Relaxed structures from a DFT study of C at the asymmetric 52.2° grain boundary (3 -4 0)/(2 -11 10) (Σ75) in bcc Mo

They can include metastable forms and reference structures, such as a clean host or a free molecule. Learned potentials proposed many of the starting structures, and made any amorphous part.

A form of the boundary (C4Mo294), relaxed in r2SCAN:
298
Lattice="9.4523 0 -0.0066 -3.1508 15.7539 0.0146 2.8528 -1.1373 31.3675" pbc="T T T"
Mo 1.575 7.874 0.006
Mo 4.726 7.879 0.002
Mo 0.029 5.672 0.31
Mo 3.18 5.677 0.304
Mo 6.325 5.673 0.308
Mo 1.614 3.467 0.616
Mo 4.762 3.466 0.616
Mo 7.911 3.465 0.621
Mo 0.013 1.252 0.933
Mo 3.17 1.252 0.931
Mo 6.312 1.255 0.934
Mo -1.593 14.807 1.265
Mo 1.553 14.81 1.281
Mo 4.701 14.808 1.269
Mo -0.042 12.62 1.587
Mo 3.104 12.616 1.596
Mo 6.257 12.619 1.583
Mo -1.62 10.401 1.886
Mo 1.537 10.404 1.902
Mo 4.684 10.408 1.896
Mo 0.003 8.18 2.196
Mo 3.151 8.178 2.222
Mo 6.286 8.177 2.208
Mo 1.616 5.973 2.539
Mo 4.764 5.986 2.534
Mo 7.919 5.98 2.527
Mo 0.059 3.794 2.806
Mo 3.211 3.807 2.809
Mo 6.361 3.811 2.815
Mo 1.62 1.561 3.088
Mo 4.769 1.57 3.113
Mo 7.907 1.555 3.112
Mo -0.043 15.103 3.516
Mo 3.091 15.11 3.523
Mo 6.251 15.106 3.488
Mo -1.658 12.945 3.789
Mo 1.489 12.971 3.828
Mo 4.641 12.965 3.804
Mo -0.087 10.748 4.054
Mo 3.066 10.727 4.082
Mo 6.209 10.746 4.064
Mo 7.846 8.468 4.34
Mo 1.61 8.451 4.393
Mo 4.707 8.482 4.409
Mo 0.092 6.23 4.788
Mo 3.232 6.278 4.82
Mo 6.391 6.265 4.812
Mo 1.718 4.084 5.031
Mo 4.867 4.142 5.043
Mo 8.016 4.106 5.033
Mo 0.132 1.873 5.163
Mo 3.279 1.889 5.179
Mo 6.41 1.89 5.191
Mo -1.738 15.4 5.725
Mo 4.507 15.364 5.847
Mo 1.373 15.383 6.035
Mo 2.903 13.237 6.104
Mo -0.233 13.254 6.137
Mo 6.108 13.313 6.096
Mo 1.387 11.02 6.197
Mo 4.553 11.105 6.198
Mo 7.688 11.068 6.203
Mo -0.092 8.767 6.301
Mo 6.257 8.764 6.453
Mo 3.177 8.794 6.62
Mo 8.209 1.867 7.219
Mo 3.466 4.242 7.248
Mo 1.783 6.333 7.245
Mo 1.979 1.87 7.268
Mo 5.131 2.125 7.328
Mo 0.278 4.127 7.258
Mo 6.635 4.304 7.273
Mo 8.051 6.549 7.252
Mo 4.912 6.64 7.264
Mo 1.13 8.884 8.374
Mo 7.864 9.462 8.417
Mo 5.227 10.196 8.45
Mo 2.667 11.114 8.436
C 2.977 7.638 8.537
C 6.656 7.567 8.486
Mo -0.02 11.714 8.499
Mo 6.812 12.377 8.505
Mo 4.23 13.222 8.481
Mo 1.497 13.915 8.591
Mo -1.137 14.687 8.595
Mo 5.701 15.388 8.729
Mo 6.188 0.29 8.949
Mo 3.479 1.01 9.218
Mo 0.711 1.891 9.405
Mo 7.562 2.713 9.458
Mo 4.957 3.36 9.578
Mo 2.29 4.047 9.563
Mo 9.144 4.896 9.655
Mo 6.513 5.643 9.68
Mo 3.9 6.207 9.816
Mo 1.36 6.934 10.093
Mo 8.288 7.704 10.195
Mo 5.688 8.442 10.277
Mo 3.117 9.116 10.307
Mo 0.445 10.002 10.574
Mo 7.277 10.716 10.64
Mo 4.647 11.436 10.682
Mo 2.034 12.19 10.764
Mo -0.628 12.929 10.809
Mo 6.203 13.659 10.868
Mo 3.571 14.379 10.97
Mo 0.915 15.072 11.103
Mo 1.406 0.057 11.242
Mo 8.204 0.789 11.353
Mo 5.58 1.514 11.464
Mo 2.931 2.249 11.607
Mo 9.745 3.015 11.72
Mo 7.126 3.746 11.806
Mo 4.508 4.465 11.901
Mo 1.89 5.192 12.013
Mo 8.714 5.934 12.13
Mo 6.107 6.666 12.212
Mo 3.518 7.41 12.329
Mo 0.914 8.153 12.461
Mo 7.731 8.898 12.571
Mo 5.112 9.636 12.662
Mo 2.526 10.374 12.764
Mo -0.105 11.129 12.878
Mo 6.712 11.874 12.962
Mo 4.091 12.596 13.039
Mo 1.455 13.324 13.139
Mo -1.186 14.061 13.241
Mo 5.624 14.783 13.342
Mo 6.136 -0.245 13.456
Mo 3.506 0.486 13.571
Mo 10.311 1.216 13.681
Mo 7.674 1.949 13.787
Mo 5.049 2.686 13.897
Mo 2.425 3.418 14.004
Mo 9.248 4.157 14.111
Mo 6.625 4.894 14.22
Mo 4.014 5.628 14.315
Mo 1.404 6.365 14.425
Mo 8.238 7.106 14.531
Mo 5.619 7.845 14.645
Mo 3.012 8.581 14.75
Mo 0.39 9.324 14.859
Mo 7.219 10.066 14.962
Mo 4.602 10.803 15.059
Mo 1.983 11.538 15.164
Mo -0.647 12.277 15.268
Mo 6.17 13.008 15.369
Mo 3.535 13.739 15.47
Mo 0.903 14.467 15.577
Mo 10.868 -0.556 15.679
Mo 8.251 0.149 15.799
Mo 5.619 0.878 15.905
Mo 2.984 1.608 16.007
Mo 9.802 2.34 16.107
Mo 7.172 3.078 16.212
Mo 4.552 3.814 16.316
Mo 1.935 4.55 16.414
Mo 8.764 5.292 16.516
Mo 6.143 6.035 16.626
Mo 3.535 6.771 16.731
Mo 0.917 7.511 16.844
Mo 7.751 8.251 16.95
Mo 5.14 8.989 17.061
Mo 2.529 9.722 17.156
Mo -0.094 10.459 17.264
Mo 6.73 11.198 17.371
Mo 4.105 11.93 17.478
Mo 1.481 12.668 17.588
Mo -1.157 13.4 17.695
Mo 5.648 14.13 17.805
Mo 3.018 14.861 17.92
Mo 3.53 -0.166 18.034
Mo 10.341 0.556 18.134
Mo 7.699 1.292 18.237
Mo 5.063 2.021 18.336
Mo 2.442 2.743 18.414
Mo 9.259 3.488 18.498
Mo 6.629 4.242 18.611
Mo 4.043 4.98 18.713
Mo 1.423 5.718 18.804
Mo 8.24 6.463 18.915
Mo 5.636 7.207 19.046
Mo 3.047 7.951 19.164
Mo 0.44 8.683 19.245
Mo 7.264 9.425 19.363
Mo 4.646 10.152 19.474
Mo 2.028 10.871 19.569
Mo -0.591 11.601 19.655
Mo 6.223 12.367 19.769
Mo 3.574 13.102 19.911
Mo 0.951 13.827 20.023
Mo 7.748 14.56 20.134
Mo 8.239 -0.455 20.273
Mo 5.583 0.237 20.406
Mo 2.951 0.958 20.507
Mo 9.782 1.687 20.567
Mo 7.12 2.426 20.612
Mo 4.507 3.18 20.694
Mo 1.877 3.9 20.736
Mo 8.709 4.615 20.801
Mo 6.037 5.501 21.068
Mo 3.467 6.175 21.098
Mo 0.866 6.912 21.18
Mo 7.794 7.683 21.282
Mo 5.254 8.409 21.559
Mo 2.641 8.974 21.696
Mo 0.01 9.721 21.721
Mo 6.864 10.569 21.813
Mo 4.198 11.257 21.797
Mo 1.592 11.904 21.918
Mo 8.444 12.726 21.97
Mo 5.675 13.606 22.158
Mo 2.966 14.327 22.427
Mo 3.454 -0.771 22.647
Mo 10.291 -0.071 22.78
Mo 7.658 0.701 22.784
C 6.178 6.978 22.838
Mo 4.924 1.395 22.894
Mo 2.343 2.239 22.871
Mo 9.174 2.903 22.877
Mo 6.487 3.503 22.939
Mo 3.928 4.421 22.926
C 2.499 7.049 22.89
Mo 1.29 5.154 22.959
Mo 8.024 5.733 23.002
Mo 4.023 12.492 24.047
Mo 4.242 7.977 24.111
Mo 1.103 8.068 24.123
Mo 7.371 8.284 24.131
Mo 2.519 10.313 24.102
Mo 5.689 10.375 24.128
Mo 8.877 10.489 24.118
Mo 7.175 12.747 24.107
Mo 0.945 12.749 24.156
Mo 5.977 5.823 24.755
Mo 2.897 5.853 24.923
Mo 9.247 5.85 25.074
Mo 9.387 1.362 25.238
Mo 1.467 3.549 25.173
Mo 4.601 3.511 25.178
Mo 7.767 3.597 25.179
Mo 7.781 -0.766 25.341
Mo 3.047 1.304 25.279
Mo 6.251 1.38 25.271
Mo 4.648 -0.747 25.528
Mo 10.892 -0.783 25.65
Mo 2.745 12.726 26.185
Mo 5.876 12.728 26.197
Mo 9.022 12.743 26.213
Mo 1.138 10.511 26.343
Mo 4.287 10.474 26.333
Mo 7.436 10.532 26.344
Mo 5.922 8.339 26.555
Mo 2.763 8.352 26.563
Mo 9.062 8.387 26.587
Mo 1.308 6.148 27.035
Mo 4.447 6.134 26.966
Mo 7.544 6.166 26.983
Mo 2.945 3.87 27.312
Mo 6.088 3.889 27.294
Mo 9.241 3.869 27.322
Mo 7.665 1.645 27.547
Mo 4.513 1.651 27.572
Mo 10.813 1.671 27.586
Mo 2.903 -0.49 27.887
Mo 6.063 -0.493 27.852
Mo 9.197 -0.487 27.859
Mo 4.386 13.047 28.263
Mo 1.247 13.062 28.263
Mo 7.534 13.056 28.287
Mo 2.793 10.805 28.56
Mo 5.943 10.809 28.566
Mo 9.095 10.822 28.569
Mo 1.236 8.636 28.848
Mo 4.391 8.63 28.842
Mo 7.538 8.644 28.836
Mo 2.868 6.439 29.168
Mo 6.003 6.439 29.154
Mo 9.152 6.436 29.179
Mo 4.471 4.208 29.479
Mo 7.618 4.213 29.473
Mo 10.775 4.215 29.49
Mo 2.897 1.998 29.792
Mo 6.051 2 29.779
Mo 9.196 1.997 29.788
Mo 4.453 -0.191 30.107
Mo 7.602 -0.193 30.095
Mo 10.747 -0.19 30.11
Mo 2.842 13.362 30.442
Mo 5.984 13.365 30.444
Mo 9.141 13.365 30.443
Mo 7.541 11.149 30.759
Mo 1.243 11.152 30.754
Mo 4.392 11.15 30.76
Mo 2.829 8.944 31.067
Mo 5.974 8.94 31.071
Mo 9.126 8.944 31.065
Mo 1.277 6.74 31.367

A form of the boundary (C4Mo294), relaxed in r2SCAN:
298
Lattice="9.4523 0 -0.0065 -3.1508 15.7539 0.0094 2.8733 -1.1005 31.4" pbc="T T T"
Mo 1.576 7.876 0.008
Mo 0.03 5.672 0.311
Mo 3.18 5.674 0.302
Mo 6.328 5.671 0.304
Mo 1.615 3.466 0.61
Mo 4.765 3.466 0.612
Mo 7.916 3.462 0.617
Mo 0.014 1.25 0.934
Mo 3.171 1.252 0.928
Mo 6.312 1.251 0.932
Mo -1.595 14.808 1.267
Mo 1.552 14.809 1.283
Mo 4.7 14.809 1.273
Mo -0.043 12.624 1.588
Mo 3.102 12.616 1.604
Mo 6.256 12.621 1.584
Mo -1.622 10.403 1.888
Mo 1.535 10.405 1.91
Mo 4.68 10.407 1.901
Mo 0.005 8.182 2.199
Mo 3.151 8.18 2.217
Mo 6.286 8.179 2.205
Mo 1.618 5.973 2.534
Mo 4.765 5.986 2.529
Mo 7.918 5.977 2.518
Mo 0.062 3.797 2.808
Mo 3.212 3.802 2.801
Mo 6.363 3.802 2.804
Mo 1.621 1.562 3.086
Mo 4.77 1.565 3.11
Mo 7.91 1.555 3.111
Mo -0.044 15.104 3.52
Mo 3.09 15.109 3.532
Mo 6.248 15.103 3.496
Mo -1.662 12.949 3.79
Mo 1.487 12.977 3.837
Mo 4.636 12.963 3.813
Mo 3.064 10.721 4.095
Mo 6.202 10.747 4.061
Mo -0.089 10.76 4.053
Mo 7.842 8.47 4.336
Mo 1.612 8.456 4.409
Mo 4.695 8.479 4.42
Mo 0.099 6.255 4.795
Mo 3.241 6.26 4.787
Mo 6.381 6.256 4.769
Mo 1.724 4.08 5.031
Mo 4.871 4.125 5.032
Mo 8.025 4.117 5.038
Mo 0.141 1.874 5.16
Mo 3.284 1.887 5.178
Mo 6.415 1.892 5.185
Mo -1.738 15.406 5.728
Mo 4.493 15.362 5.859
Mo 2.902 13.229 6.123
Mo -0.235 13.252 6.145
Mo 6.101 13.314 6.111
Mo 1.363 15.378 6.08
Mo 1.395 11.025 6.199
Mo 4.549 11.096 6.209
Mo 7.671 11.087 6.198
Mo -0.101 8.84 6.299
Mo 6.26 8.76 6.438
Mo 3.163 8.726 6.642
Mo 8.231 1.86 7.218
Mo 3.472 4.279 7.245
Mo 1.754 6.38 7.192
Mo 4.967 6.579 7.166
Mo 1.993 1.872 7.274
Mo 5.139 2.117 7.314
Mo 0.288 4.084 7.263
Mo 6.654 4.297 7.267
Mo 8.067 6.582 7.258
Mo 1.082 8.851 8.403
Mo 7.824 9.496 8.421
C 6.6 7.583 8.488
Mo 5.192 10.153 8.452
Mo 2.658 11.038 8.459
Mo -0.022 11.7 8.501
Mo 6.801 12.376 8.515
Mo 4.222 13.201 8.506
C 0.17 6.772 8.615
Mo 1.502 13.905 8.603
Mo -1.137 14.684 8.604
Mo 5.696 15.386 8.744
Mo 6.189 0.294 8.957
Mo 3.485 1.008 9.227
Mo 0.729 1.91 9.419
Mo 7.572 2.704 9.457
Mo 4.968 3.347 9.568
Mo 2.343 4.065 9.58
Mo 9.186 4.909 9.677
Mo 6.484 5.632 9.675
Mo 3.919 6.241 9.763
Mo 8.296 7.688 10.135
Mo 1.515 6.979 10.218
Mo 5.634 8.432 10.284
Mo 3.079 9.205 10.426
Mo 0.44 10.015 10.599
Mo 7.273 10.702 10.651
Mo 4.651 11.446 10.7
Mo 2.031 12.211 10.77
Mo -0.626 12.933 10.818
Mo 6.208 13.657 10.879
Mo 3.572 14.385 10.983
Mo 0.917 15.081 11.116
Mo 1.411 0.061 11.25
Mo 8.213 0.795 11.358
Mo 5.587 1.529 11.475
Mo 2.942 2.261 11.616
Mo 9.756 3.018 11.73
Mo 7.141 3.761 11.805
Mo 4.519 4.5 11.879
Mo 1.91 5.196 12.041
Mo 8.735 5.945 12.142
Mo 6.13 6.685 12.211
Mo 3.546 7.437 12.38
Mo 0.899 8.175 12.509
Mo 7.731 8.903 12.584
Mo 5.131 9.655 12.7
Mo 2.529 10.393 12.792
Mo -0.106 11.145 12.896
Mo 6.718 11.884 12.979
Mo 4.098 12.61 13.057
Mo 1.459 13.335 13.157
Mo -1.182 14.073 13.255
Mo 5.632 14.795 13.355
Mo 6.145 -0.234 13.467
Mo 3.514 0.497 13.58
Mo 10.322 1.227 13.691
Mo 7.685 1.958 13.794
Mo 5.063 2.695 13.901
Mo 2.447 3.428 14.016
Mo 9.26 4.169 14.122
Mo 6.637 4.904 14.215
Mo 4.033 5.642 14.323
Mo 1.414 6.378 14.447
Mo 8.24 7.114 14.549
Mo 5.632 7.859 14.666
Mo 3.022 8.598 14.772
Mo 0.4 9.344 14.884
Mo 7.229 10.081 14.985
Mo 4.608 10.819 15.085
Mo 1.989 11.556 15.189
Mo -0.641 12.291 15.29
Mo 6.179 13.02 15.389
Mo 3.544 13.753 15.49
Mo 0.912 14.484 15.595
Mo 10.878 -0.543 15.695
Mo 8.263 0.17 15.808
Mo 5.631 0.9 15.913
Mo 2.996 1.633 16.014
Mo 9.816 2.363 16.113
Mo 7.185 3.098 16.214
Mo 4.567 3.834 16.318
Mo 1.946 4.572 16.418
Mo 8.775 5.309 16.519
Mo 6.153 6.055 16.63
Mo 3.543 6.795 16.737
Mo 0.935 7.539 16.854
Mo 7.761 8.275 16.956
Mo 5.141 9.012 17.08
Mo 2.538 9.75 17.188
Mo -0.085 10.485 17.28
Mo 6.728 11.225 17.387
Mo 4.111 11.959 17.502
Mo 1.49 12.695 17.609
Mo -1.147 13.426 17.712
Mo 5.66 14.156 17.823
Mo 3.03 14.887 17.936
Mo 3.543 -0.141 18.048
Mo 10.356 0.581 18.148
Mo 7.716 1.319 18.246
Mo 5.077 2.043 18.345
Mo 2.457 2.77 18.424
Mo 9.281 3.508 18.507
Mo 6.646 4.26 18.61
Mo 4.044 4.998 18.703
Mo 1.444 5.75 18.819
Mo 8.276 6.478 18.894
Mo 5.629 7.216 19.023
Mo 3.044 7.968 19.192
Mo 0.44 8.709 19.26
Mo 7.264 9.458 19.362
Mo 4.656 10.153 19.523
Mo 2.034 10.893 19.598
Mo -0.581 11.635 19.672
Mo 6.233 12.393 19.787
Mo 3.588 13.124 19.928
Mo 0.962 13.858 20.045
Mo 7.764 14.592 20.153
Mo 8.258 -0.427 20.286
Mo 5.602 0.268 20.42
Mo 2.966 0.996 20.524
Mo 9.801 1.72 20.585
Mo 7.144 2.443 20.633
Mo 4.523 3.208 20.703
Mo 1.902 3.951 20.752
Mo 8.735 4.638 20.804
Mo 6.096 5.448 20.976
Mo 3.541 6.222 21.119
Mo 7.659 7.675 21.184
Mo 0.879 6.965 21.267
Mo 5.256 8.413 21.64
Mo 2.691 9.022 21.728
Mo -0.011 9.744 21.726
Mo 6.832 10.588 21.823
Mo 4.207 11.306 21.835
Mo 1.603 11.949 21.946
Mo 8.445 12.743 21.984
Mo 5.69 13.645 22.176
Mo 2.986 14.359 22.446
Mo 3.478 -0.733 22.659
Mo 10.312 -0.031 22.799
Mo 7.673 0.748 22.8
C 9.005 7.882 22.788
Mo 4.952 1.452 22.897
Mo 2.374 2.278 22.888
Mo 9.197 2.953 22.902
Mo 6.517 3.615 22.944
C 2.574 7.071 22.915
Mo 3.983 4.5 22.951
Mo 1.351 5.158 22.982
Mo 8.093 5.802 23
Mo 1.108 8.072 24.145
Mo 2.521 10.356 24.136
Mo 8.887 10.569 24.14
Mo 4.036 12.537 24.089
Mo 7.182 12.781 24.129
Mo 4.208 8.074 24.237
Mo 7.421 8.274 24.211
Mo 5.703 10.375 24.158
Mo 0.944 12.793 24.185
Mo 6.012 5.928 24.761
Mo 2.915 5.894 24.965
Mo 9.276 5.814 25.104
Mo 1.504 3.567 25.205
Mo 4.626 3.557 25.194
Mo 7.78 3.629 25.203
Mo 7.812 -0.725 25.323
Mo 3.074 1.34 25.292
Mo 6.272 1.424 25.28
Mo 9.41 1.401 25.258
Mo 4.681 -0.708 25.544
Mo 10.913 -0.752 25.675
Mo 2.759 12.761 26.218
Mo 5.891 12.766 26.224
Mo 9.034 12.78 26.243
Mo 1.15 10.536 26.365
Mo 4.304 10.529 26.371
Mo 7.451 10.573 26.371
Mo 2.793 8.398 26.634
Mo 5.934 8.394 26.616
Mo 9.076 8.399 26.607
Mo 4.48 6.175 26.983
Mo 7.563 6.198 26.994
Mo 1.332 6.184 27.067
Mo 2.973 3.906 27.341
Mo 6.11 3.932 27.308
Mo 9.264 3.894 27.35
Mo 4.538 1.69 27.59
Mo 7.688 1.676 27.566
Mo 10.837 1.705 27.613
Mo 6.085 -0.456 27.871
Mo 9.219 -0.451 27.883
Mo 2.926 -0.45 27.906
Mo 1.264 13.098 28.292
Mo 4.404 13.088 28.293
Mo 7.553 13.091 28.317
Mo 2.812 10.851 28.599
Mo 5.963 10.851 28.602
Mo 9.112 10.857 28.595
Mo 1.256 8.676 28.885
Mo 4.41 8.667 28.874
Mo 7.557 8.68 28.869
Mo 2.888 6.474 29.198
Mo 6.024 6.474 29.185
Mo 9.17 6.471 29.204
Mo 4.494 4.246 29.502
Mo 7.64 4.249 29.493
Mo 10.797 4.25 29.515
Mo 2.919 2.033 29.819
Mo 6.073 2.037 29.799
Mo 9.218 2.03 29.814
Mo 4.474 -0.156 30.13
Mo 7.623 -0.155 30.12
Mo 10.77 -0.154 30.136
Mo 2.863 13.403 30.471
Mo 6.004 13.401 30.475
Mo 9.161 13.403 30.469
Mo 1.259 11.192 30.786
Mo 4.41 11.188 30.791
Mo 7.56 11.188 30.793
Mo 2.847 8.983 31.099
Mo 5.995 8.98 31.101
Mo 9.144 8.981 31.092
Mo 1.298 6.776 31.4
Mo 7.599 6.778 31.395

The clean boundary (Mo294), relaxed in r2SCAN:
294
Lattice="9.4523 0 0 -3.1508 15.7539 0 2.8007 -1.0645 31.3404" pbc="T T T"
Mo -1.575 7.877 0
Mo 1.575 7.875 0.005
Mo 0.03 5.672 0.308
Mo 3.179 5.676 0.3
Mo 6.327 5.672 0.3
Mo 1.614 3.466 0.607
Mo 4.763 3.466 0.61
Mo 7.914 3.464 0.616
Mo 0.013 1.252 0.932
Mo 3.171 1.252 0.928
Mo 6.312 1.252 0.932
Mo -1.594 14.808 1.268
Mo 1.553 14.809 1.284
Mo 4.701 14.809 1.274
Mo -0.043 12.622 1.591
Mo 3.103 12.613 1.603
Mo 6.255 12.619 1.588
Mo -1.621 10.402 1.889
Mo 1.537 10.403 1.91
Mo 4.683 10.406 1.904
Mo 0.005 8.179 2.204
Mo 3.152 8.18 2.218
Mo 6.288 8.177 2.206
Mo 1.618 5.975 2.532
Mo 4.764 5.991 2.527
Mo 7.919 5.981 2.524
Mo 0.06 3.797 2.804
Mo 3.213 3.804 2.794
Mo 6.364 3.805 2.801
Mo 1.621 1.565 3.085
Mo 4.77 1.564 3.11
Mo 7.906 1.554 3.114
Mo -0.042 15.106 3.521
Mo 3.093 15.111 3.53
Mo 6.252 15.108 3.494
Mo -1.658 12.945 3.795
Mo 1.489 12.974 3.837
Mo 4.64 12.962 3.812
Mo 3.067 10.718 4.094
Mo 6.211 10.746 4.068
Mo -0.084 10.753 4.056
Mo 7.845 8.472 4.34
Mo 1.61 8.452 4.404
Mo 4.704 8.487 4.426
Mo 0.088 6.243 4.807
Mo 3.238 6.274 4.782
Mo 6.393 6.255 4.779
Mo 1.718 4.095 5.023
Mo 4.865 4.124 5.003
Mo 8.017 4.109 5.025
Mo 0.136 1.881 5.161
Mo 3.281 1.892 5.174
Mo 6.41 1.899 5.2
Mo -1.737 15.41 5.725
Mo 4.504 15.37 5.857
Mo 1.375 15.389 6.044
Mo 2.902 13.232 6.112
Mo -0.238 13.255 6.135
Mo 6.102 13.319 6.1
Mo 1.394 11.013 6.2
Mo 4.555 11.103 6.212
Mo 7.669 11.068 6.208
Mo -0.096 8.786 6.318
Mo 6.264 8.746 6.456
Mo 3.185 8.735 6.647
Mo 4.956 6.556 7.121
Mo 8.218 1.899 7.212
Mo 3.469 4.297 7.216
Mo 1.809 6.387 7.228
Mo 8.13 6.584 7.201
Mo 1.985 1.899 7.263
Mo 5.123 2.179 7.327
Mo 0.292 4.174 7.25
Mo 6.652 4.408 7.285
Mo 1.092 8.805 8.388
Mo 7.852 9.462 8.425
Mo 2.648 11.05 8.45
Mo 5.224 10.164 8.451
Mo -0.04 11.685 8.495
Mo 6.786 12.392 8.501
Mo 4.202 13.222 8.491
Mo 1.491 13.911 8.582
Mo -1.15 14.683 8.585
Mo 5.683 15.404 8.721
Mo 6.172 0.311 8.929
Mo 3.479 1.019 9.202
Mo 0.715 1.916 9.391
Mo 7.559 2.717 9.444
Mo 2.29 4.107 9.533
Mo 4.94 3.39 9.558
Mo 9.129 4.918 9.649
Mo 6.506 5.618 9.7
Mo 3.93 6.297 9.694
Mo 1.379 6.961 10.094
Mo 8.245 7.723 10.19
Mo 5.622 8.419 10.224
Mo 3.065 9.211 10.397
Mo 0.435 10.012 10.58
Mo 7.26 10.718 10.632
Mo 4.641 11.455 10.672
Mo 2.012 12.216 10.747
Mo -0.642 12.939 10.796
Mo 6.19 13.672 10.857
Mo 3.557 14.397 10.957
Mo 0.9 15.091 11.088
Mo 1.395 0.075 11.224
Mo 8.192 0.809 11.334
Mo 5.565 1.539 11.451
Mo 2.92 2.277 11.584
Mo 9.737 3.04 11.699
Mo 7.109 3.773 11.787
Mo 4.477 4.513 11.858
Mo 1.878 5.226 11.983
Mo 8.695 5.961 12.116
Mo 6.088 6.691 12.188
Mo 3.496 7.437 12.312
Mo 0.882 8.176 12.466
Mo 7.71 8.917 12.562
Mo 5.116 9.651 12.657
Mo 2.518 10.402 12.764
Mo -0.122 11.155 12.869
Mo 6.697 11.892 12.949
Mo 4.078 12.617 13.033
Mo 1.439 13.346 13.131
Mo -1.202 14.082 13.228
Mo 5.612 14.805 13.329
Mo 6.123 -0.224 13.438
Mo 3.491 0.511 13.551
Mo 10.297 1.239 13.66
Mo 7.66 1.972 13.767
Mo 5.035 2.709 13.874
Mo 2.413 3.447 13.979
Mo 9.235 4.182 14.086
Mo 6.606 4.917 14.193
Mo 4 5.655 14.292
Mo 1.387 6.39 14.413
Mo 8.215 7.126 14.523
Mo 5.602 7.869 14.629
Mo 2.999 8.61 14.739
Mo 0.377 9.353 14.85
Mo 7.202 10.091 14.956
Mo 4.587 10.83 15.056
Mo 1.966 11.566 15.159
Mo -0.666 12.301 15.26
Mo 6.155 13.033 15.361
Mo 3.522 13.764 15.46
Mo 0.887 14.493 15.564
Mo 1.4 -0.532 15.67
Mo 8.215 0.197 15.777
Mo 5.581 0.926 15.881
Mo 2.948 1.656 15.98
Mo 9.769 2.389 16.08
Mo 7.136 3.123 16.181
Mo 4.515 3.859 16.284
Mo 1.9 4.599 16.384
Mo 8.725 5.337 16.491
Mo 6.104 6.079 16.601
Mo 3.501 6.821 16.712
Mo 0.887 7.563 16.817
Mo 7.715 8.299 16.927
Mo 5.102 9.034 17.048
Mo 2.496 9.772 17.147
Mo -0.132 10.507 17.254
Mo 6.689 11.243 17.362
Mo 4.068 11.98 17.466
Mo 1.442 12.717 17.573
Mo -1.195 13.45 17.681
Mo 5.611 14.179 17.789
Mo 2.979 14.913 17.903
Mo 3.49 -0.115 18.012
Mo 10.304 0.607 18.112
Mo 7.663 1.343 18.209
Mo 5.024 2.072 18.307
Mo 2.405 2.798 18.392
Mo 9.224 3.535 18.471
Mo 6.585 4.287 18.576
Mo 3.986 5.038 18.683
Mo 1.393 5.772 18.779
Mo 8.221 6.513 18.874
Mo 5.606 7.252 19.028
Mo 3.015 7.998 19.153
Mo 0.407 8.728 19.224
Mo 7.224 9.464 19.357
Mo 4.625 10.177 19.483
Mo 1.994 10.916 19.553
Mo -0.635 11.65 19.641
Mo 6.183 12.413 19.757
Mo 3.537 13.15 19.889
Mo 0.91 13.88 20.006
Mo 7.708 14.614 20.116
Mo 8.202 -0.402 20.252
Mo 5.545 0.292 20.383
Mo 2.912 1.017 20.483
Mo 9.744 1.751 20.544
Mo 7.09 2.473 20.594
Mo 4.461 3.235 20.669
Mo 1.842 3.971 20.709
Mo 8.667 4.677 20.761
Mo 6.038 5.478 20.943
Mo 3.48 6.271 21.116
Mo 0.857 6.966 21.151
Mo 7.723 7.728 21.246
Mo 5.172 8.393 21.646
Mo 2.596 9.071 21.641
Mo -0.027 9.771 21.691
Mo 6.812 10.582 21.807
Mo 4.162 11.299 21.782
Mo 1.543 11.972 21.896
Mo 8.387 12.773 21.949
Mo 5.623 13.67 22.138
Mo 2.93 14.378 22.411
Mo 3.419 -0.714 22.619
Mo 10.252 0.006 22.756
Mo 7.611 0.778 22.758
Mo 4.9 1.468 22.85
Mo 2.316 2.297 22.84
Mo 9.143 3.004 22.845
Mo 6.455 3.639 22.891
Mo 3.879 4.526 22.889
Mo 1.25 5.227 22.915
Mo 8.01 5.884 22.952
Mo 3.979 12.511 24.014
Mo 0.972 8.105 24.14
Mo 7.293 8.303 24.113
Mo 2.45 10.281 24.055
Mo 5.634 10.392 24.124
Mo 8.81 10.515 24.09
Mo 0.884 12.791 24.128
Mo 7.118 12.79 24.078
Mo 4.146 8.133 24.22
Mo 5.917 5.954 24.693
Mo 2.838 5.943 24.885
Mo 9.198 5.904 25.023
Mo 1.434 3.622 25.132
Mo 4.548 3.586 25.129
Mo 7.708 3.676 25.14
Mo 3.001 1.37 25.24
Mo 9.34 1.434 25.205
Mo 6.2 1.457 25.229
Mo 7.727 -0.7 25.297
Mo 4.598 -0.681 25.483
Mo 10.839 -0.721 25.615
Mo 2.692 12.791 26.141
Mo 5.821 12.798 26.167
Mo 8.966 12.808 26.179
Mo 1.085 10.581 26.316
Mo 4.237 10.565 26.337
Mo 7.385 10.594 26.318
Mo 9.015 8.446 26.534
Mo 2.709 8.435 26.562
Mo 5.864 8.415 26.558
Mo 4.399 6.202 26.914
Mo 7.492 6.237 26.936
Mo 1.258 6.217 27
Mo 6.036 3.972 27.247
Mo 2.892 3.943 27.273
Mo 9.186 3.937 27.285
Mo 4.463 1.727 27.529
Mo 7.613 1.716 27.503
Mo 10.76 1.744 27.546
Mo 2.85 -0.419 27.846
Mo 6.009 -0.421 27.81
Mo 9.144 -0.416 27.819
Mo 1.196 13.135 28.226
Mo 4.332 13.125 28.23
Mo 7.481 13.125 28.255
Mo 2.739 10.885 28.539
Mo 5.889 10.885 28.546
Mo 9.042 10.892 28.536
Mo 1.183 8.708 28.817
Mo 4.338 8.699 28.814
Mo 7.484 8.714 28.808
Mo 2.814 6.512 29.135
Mo 5.95 6.51 29.122
Mo 9.098 6.511 29.137
Mo 4.42 4.283 29.437
Mo 7.565 4.286 29.43
Mo 10.723 4.287 29.451
Mo 6 2.076 29.737
Mo 9.145 2.067 29.749
Mo 2.848 2.07 29.752
Mo 4.401 -0.12 30.066
Mo 7.549 -0.119 30.056
Mo 10.696 -0.118 30.072
Mo 2.79 13.438 30.408
Mo 5.931 13.438 30.412
Mo 9.089 13.438 30.408
Mo 1.189 11.226 30.724
Mo 4.34 11.224 30.73
Mo 7.488 11.223 30.734
Mo 2.775 9.017 31.04
Mo 5.924 9.013 31.04
Mo 9.072 9.018 31.033
Mo 7.527 6.814 31.335
